Relaxed surfaces of KAuO (I4/mmm)

Miller indices refer to the conventional cell with roughly a = 9.7 Å, c = 5.5 Å. A slab's termination, or an adsorbate's site, needn't be the most stable one. Unless it was free, the lattice is the bulk crystal's, which may come from another functional.

A (110) slab (8 Au, 8 K and 8 O atoms), relaxed in r2SCAN:
24
Lattice="5.4991 0 0 2.7495 6.8757 0 0 0 26.7279" pbc="T T F"
K 5.499 2.219 7.738
K 2.75 4.657 7.738
Au 2.75 0 7.813
O 2.75 2.025 7.895
O 5.499 4.851 7.895
Au 2.75 2.101 9.927
Au 5.499 4.774 9.927
Au 2.75 0 12.036
O 2.75 2.03 11.96
O 5.499 4.846 11.96
K 5.499 2.148 12.073
K 2.75 4.727 12.073
Au 0 0 14.692
K 2.75 2.148 14.655
K 5.499 4.727 14.655
O 5.499 2.03 14.768
O 2.75 4.846 14.768
Au 5.499 2.101 16.801
Au 2.75 4.774 16.801
O 5.499 2.025 18.833
O 2.75 4.851 18.833
Au 0 0 18.915
K 2.75 2.219 18.99
K 5.499 4.657 18.99

A (001) slab (16 Au, 16 K and 16 O atoms), relaxed in r2SCAN:
48
Lattice="9.7237 0 0 0 9.7237 0 0 0 23.8086" pbc="T T F"
K 3.171 0 7.804
K 6.553 0 7.804
K 0 3.171 7.804
Au 3.373 3.373 7.843
Au 6.351 3.373 7.843
Au 3.373 6.351 7.843
Au 6.351 6.351 7.843
K 0 6.553 7.804
O 4.862 1.991 7.851
O 1.991 4.862 7.851
O 7.733 4.862 7.851
O 4.862 7.733 7.851
O 2.874 0 10.475
O 6.85 0 10.475
Au 1.489 1.489 10.468
Au 8.234 1.489 10.468
O 0 2.874 10.475
O 0 6.85 10.475
Au 1.489 8.234 10.468
Au 8.234 8.234 10.468
K 4.862 1.865 10.569
K 1.865 4.862 10.569
K 7.859 4.862 10.569
K 4.862 7.859 10.569
K 2.997 0 13.24
K 6.727 0 13.24
K 0 2.997 13.24
K 0 6.727 13.24
O 4.862 1.988 13.334
Au 3.372 3.372 13.341
Au 6.351 3.372 13.341
O 1.988 4.862 13.334
O 7.736 4.862 13.334
Au 3.372 6.351 13.341
Au 6.351 6.351 13.341
O 4.862 7.736 13.334
O 2.871 0 15.957
O 6.853 0 15.957
Au 1.489 1.489 15.965
Au 8.235 1.489 15.965
K 4.862 1.691 16.004
O 0 2.871 15.957
K 1.691 4.862 16.004
K 8.033 4.862 16.004
O 0 6.853 15.957
K 4.862 8.033 16.004
Au 1.489 8.235 15.965
Au 8.235 8.235 15.965

A (101) slab (12 Au, 12 K and 12 O atoms), relaxed in r2SCAN:
36
Lattice="7.4051 0 0 1.0209 7.3344 0 0 0 29.92" pbc="T T F"
K 3.245 5.023 7.914
O 5.581 4.905 8.722
Au 7.454 4.529 9.322
K 1.983 1.719 9.476
Au 5.47 6.784 9.46
O 1.951 4.284 10.053
O 4.46 1.298 10.285
Au 1.978 6.158 10.868
Au 6.353 1.072 10.973
K 4.505 3.828 11.033
O 0.852 0.71 11.618
K 0.992 3.291 12.533
K 3.372 0.482 12.627
O 3.488 3.038 13.515
K 8.369 7.287 14.077
Au 5.379 2.712 14.186
Au 3.401 4.935 14.235
O 7.269 2.523 14.911
O 3.458 6.813 15.009
Au 7.325 4.402 15.685
Au 5.348 6.625 15.734
K 2.358 2.05 15.843
O 7.239 6.299 16.405
K 6.334 1.52 17.293
K 2.329 6.046 17.387
O 1.448 1.293 18.302
Au 3.352 0.931 18.947
K 6.221 5.509 18.887
Au 1.344 3.179 19.052
O 5.245 0.704 19.635
O 1.371 5.052 19.867
K 0.318 0.284 20.444
Au 5.256 2.553 20.46
Au 3.273 4.808 20.598
O 5.145 4.431 21.198
K 7.482 4.314 22.006
